Relaxed surfaces of InSn2Sb (I-42d)

Miller indices refer to the conventional cell with roughly a = 6.7 Å, c = 13.3 Å. A slab's termination, or an adsorbate's site, needn't be the most stable one. Unless it was free, the lattice is the bulk crystal's, which may come from another functional.

A (215) slab (24 In, 24 Sb and 48 Sn atoms), relaxed in r2SCAN+rVV10 with the first 34 atoms held:
96
Lattice="12.2643 0 0 -5.2551 23.5058 0 0 0 26.0672" pbc="T T F"
Sn 7.046 9.796 11.079
Sn -1.714 21.549 11.079
In 5.256 0.261 11.295
In 8.76 12.014 11.295
Sn 2.641 8.314 11.526
Sn 6.145 20.067 11.526
Sb 4.38 10.577 11.784
Sb -4.379 22.33 11.784
Sn 10.474 6.919 12
Sn 1.715 18.672 12
Sb 0 9.141 12.273
Sb 3.505 20.894 12.273
Sn 6.119 5.528 12.531
Sn -2.64 17.28 12.531
In 7.884 7.704 12.761
In -0.876 19.457 12.761
Sn 1.79 4.05 13.034
Sn 5.294 15.803 13.034
In 3.504 6.268 13.25
In 7.008 18.021 13.25
Sn 9.648 2.568 13.48
Sn 0.889 14.321 13.48
Sb -0.876 4.831 13.738
Sb 2.628 16.584 13.738
Sn 5.218 1.173 13.955
Sn 8.722 12.926 13.955
Sb 7.008 3.395 14.227
Sb -1.752 15.148 14.227
Sn 4.367 11.534 14.485
Sn -4.392 23.287 14.485
In 2.628 1.958 14.716
In 6.132 13.711 14.716
Sn 0.038 10.057 14.988
Sn 3.542 21.81 14.988
Sn 5.563 6.768 7.752
Sb 0.101 9.694 7.766
Sn 4.586 16.907 8.035
Sn -2.739 17.828 8.016
Sn 1.004 4.755 8.066
Sb 2.848 21.252 8.143
Sb 7.18 9.172 8.262
Sb -1.747 20.564 8.399
In -4.58 21.683 8.405
In 4.095 9.3 8.635
Sn 9.928 8.262 8.668
Sn 5.315 19.826 8.712
In 1.672 7.422 8.927
Sn 0.94 19.243 8.896
Sn 4.44 2.162 9.246
Sn 8.135 13.983 9.242
Sn 4.041 12.149 9.338
In 10.911 5.647 9.452
In 1.176 11.973 9.547
In 2.25 16.749 9.736
Sn 0.095 0.824 9.811
Sn 8.697 3.904 9.758
Sb 5.948 4.616 9.827
In 7.229 17.551 9.754
Sb -2.067 15.893 10.133
Sn -1.339 10.541 10.212
Sb 5.596 15.168 10.225
Sb 1.89 3.072 10.299
Sn 2.547 22.85 10.463
Sn 0.497 14.613 10.558
In 9.683 1.45 10.761
In 1.77 12.24 15.181
In 10.522 0.575 15.342
Sn 7.832 8.734 15.418
Sn -0.725 20.58 15.409
Sn 3.885 7.256 15.882
Sb 9.617 10.989 15.87
Sb 0.932 22.876 15.939
Sn 7.223 18.784 15.963
In 1.09 7.641 16.143
In 4.479 19.406 16.162
Sb -3.424 21.163 16.205
Sb 5.318 9.654 16.423
Sn -0.798 5.559 16.533
In 8.693 6.292 16.628
Sn 2.756 17.175 16.611
In 0.065 18.18 16.683
Sn -1.794 16.07 16.95
Sn 7.027 4 17.056
Sn 2.929 3.223 17.288
Sn 6.565 14.387 17.388
Sn 1.663 13.738 17.557
Sn 1.739 0.088 17.795
Sb 4.645 5.391 17.872
Sb 7.924 16.879 17.938
Sn 11.334 1.125 18.054
In 7.557 1.137 18.242
In -1.136 13.55 18.16
Sn 4.41 0.948 18.347
Sb 0.302 3.694 18.38
Sn 8.569 12.165 18.438
Sb 3.886 15.246 18.466

A (102) slab (10 In, 10 Sb and 20 Sn atoms), relaxed in r2SCAN+rVV10:
40
Lattice="6.5553 0 0 0 18.5423 0 0 0 23.6777" pbc="T T F"
Sn 1.096 9.195 6.797
Sn 1.418 4.299 6.892
Sb 3.529 16.358 6.995
Sb 3.552 2.31 7.122
In 2.648 6.843 7.536
In 2.895 11.221 7.661
Sn 2.17 13.991 7.716
Sn 2.038 0.061 7.875
Sn 4.923 6.928 9.28
Sb 0.079 4.635 9.442
Sb 0.121 9.222 9.522
In 6.553 13.919 9.457
Sn 4.971 16.247 9.463
In 6.403 0.135 9.637
Sn 4.996 11.556 9.556
Sn 4.808 2.439 9.662
In 3.347 6.863 11.619
Sn 1.751 0.098 11.763
Sn 1.632 4.636 11.839
Sn 1.592 13.907 11.839
Sb 3.302 16.215 11.789
Sn 1.751 9.174 11.915
Sb 3.302 11.599 11.889
In 3.347 2.409 12.059
Sn 4.808 6.833 14.016
In 6.403 9.136 14.041
Sn 4.996 16.258 14.122
Sb 0.121 0.049 14.155
Sb 0.079 4.636 14.235
Sn 4.971 11.567 14.215
In 6.553 13.895 14.221
Sn 4.923 2.343 14.398
Sn 2.038 9.211 15.802
Sn 2.17 13.823 15.962
In 2.895 16.593 16.016
In 2.648 2.428 16.142
Sb 3.552 6.962 16.556
Sb 3.529 11.456 16.683
Sn 1.418 4.972 16.786
Sn 1.096 0.077 16.88
